Relaxed structures from a DFT study of N on O's site in amorphous InGaZnO4 of low density (4.75 g/cm³)

They can include metastable forms and reference structures, such as a clean host or a free molecule. Learned potentials proposed many of the starting structures, and made any amorphous part.

A periodic cell (Ga24In24NO95Zn24, charge -1), relaxed in HSE06:
168
Lattice="13.6523 0 0 0 13.6523 0 0 0 13.6523" pbc="T T T"
In 11.005 9.593 0.142
Zn 7.881 5.099 0.195
O 6.104 0.539 0.263
In 12.796 12.794 0.276
O 9.757 5.075 0.629
O 1.732 6.511 0.614
O 11.522 7.705 0.598
O 12.656 10.73 0.607
In 2.053 1.836 0.818
O 8.836 9.59 0.814
O 7.521 6.989 1.051
Zn 9.454 13.478 1.109
O 6.699 3.909 1.156
Ga 0.598 5.17 1.194
In 5.355 7.723 1.169
Ga 7.465 10.787 1.298
O 4.123 2.073 1.476
O 1.77 3.772 1.469
O 3.539 8.768 1.478
O 11.327 13.588 1.506
Zn 4.975 0.2 1.791
Ga 2.053 7.749 1.925
O 0.471 8.613 2.011
O 8.334 12.101 2.147
O 3.726 12.46 2.125
O 6.116 9.951 2.267
Ga 13.613 10.399 2.257
Ga 9.889 4.967 2.442
O 13.623 12.338 2.416
O 9.038 0.998 2.65
In 12.311 7.637 2.594
In 4.018 10.462 2.559
O 13.418 5.829 2.693
Zn 8.388 7.173 2.728
O 1.69 1.297 2.848
Zn 10.766 1.747 2.782
Ga 6.528 4.336 2.904
O 10.397 6.702 2.994
O 1.829 10.694 3.025
In 1.896 12.916 3.032
In 3.354 3.273 3.096
O 10.802 3.608 3.103
O 5.555 7.456 3.221
O 6.231 0.378 3.275
O 4.777 4.839 3.337
O 8.116 5.232 3.293
O 12.168 9.754 3.296
Zn 12.052 13.041 3.322
O 2.46 6.71 3.436
Ga 7.944 13.396 3.389
O 12.285 1.267 3.905
Zn 6.684 9.019 3.858
Ga 4.201 6.519 4.04
In 0.431 2.301 4.279
O 6.888 3.194 4.341
O 8.385 8.134 4.34
O 1.934 3.777 4.416
Ga 5.931 1.646 4.508
In 0.842 5.564 4.494
O 4.131 2.006 4.657
O 3.83 10.02 4.684
Ga 2.114 10.646 4.875
Zn 11.18 3.799 4.997
O 13.152 4.045 5.147
In 10.226 7.153 5.088
O 12.277 7.495 5.071
Zn 12.58 9.55 5.133
O 2.165 12.506 5.096
O 8.125 12.827 5.112
O 11.357 12.598 5.15
In 7.962 4.613 5.559
O 9.919 5.18 5.599
O 4.069 7.192 5.749
O 6.366 9.44 5.703
O 0.81 9.867 5.775
Ga 9.699 12.26 5.865
O 0.336 1.008 5.99
Ga 4.621 8.977 6.024
In 11.848 0.756 6.139
O 5.907 0.963 6.225
Zn 7.536 7.841 6.216
O 0.969 6.344 6.383
Ga 4.194 1.771 6.509
N 11.292 2.65 6.572
O 6.898 6.053 6.611
Ga 1.579 13.436 6.582
O 9.426 7.859 6.843
O 9.451 10.755 6.829
Zn 13.092 3.296 6.969
In 7.501 0.087 7.127
O 9.596 0.063 7.101
In 13.011 7.426 7.143
O 12.185 9.452 7.057
O 8.17 3.399 7.236
Zn 7.583 10.237 7.214
O 2.837 0.935 7.359
O 4.938 3.197 7.368
In 2.567 7.301 7.412
O 3.838 9.007 7.675
Zn 10.019 3.309 7.798
In 0.475 10.258 7.844
O 6.867 11.938 7.878
O 0.988 12.283 7.858
Ga 6.625 3.036 8.123
O 6.912 8.626 8.173
O 0.917 8.307 8.278
In 10.906 10.506 8.369
O 0.467 3.085 8.52
O 11.585 6.557 8.472
Ga 9.938 7.429 8.49
O 2.833 5.695 8.644
O 12.212 0.595 8.666
Zn 4.159 4.372 8.703
In 6.764 6.501 8.654
O 7.132 1.411 8.828
Zn 10.327 0.085 8.864
Zn 1.902 1.722 8.929
Zn 1.333 4.698 9.219
Zn 5.144 8.985 9.178
O 6.171 4.451 9.302
O 12.774 10.918 9.305
O 11.079 3.705 9.377
O 8.743 6.35 9.41
O 10.123 8.948 9.511
Zn 12.484 2.349 9.62
O 10.017 11.918 9.615
O 3.017 3.111 9.733
In 13.36 12.815 9.653
In 6.584 11.733 9.839
Ga 11.698 5.332 9.899
O 5.411 7.204 10.041
O 1.202 0.42 10.258
O 13.466 5.268 10.38
O 5.041 10.489 10.405
O 9.864 0.864 10.557
In 7.931 1.318 10.768
Ga 9.328 9.674 10.986
O 7.724 10.45 10.99
O 6.691 13.321 11.133
Zn 6.404 4.179 11.199
Ga 9.025 6.341 11.223
O 13.384 2.583 11.446
O 10.758 5.83 11.441
Ga 3.152 3.224 11.525
In 10.383 12.667 11.547
O 12.432 13.037 11.825
Ga 0.79 1.125 11.886
Ga 0.15 4.325 11.927
Zn 5.692 6.944 11.858
O 1.993 4.598 12.011
O 7.473 5.696 11.994
O 9.069 8.046 12.008
Zn 5.992 10.154 12.029
O 7.281 2.703 12.066
O 10.458 10.583 12.116
O 4.756 3.712 12.206
O 2.493 1.798 12.431
Ga 7.039 13 12.912
O 6.261 8.55 13.018
O 8.884 13.218 12.97
Zn 3.027 5.729 13.136
Zn 11.3 5.937 13.38
O 4.728 6.373 13.397
O 13.019 4.903 13.479
Ga 8.032 8.265 13.487
O 6.476 11.375 13.511
O 0.669 0.486 13.623
In 5.748 2.525 13.61
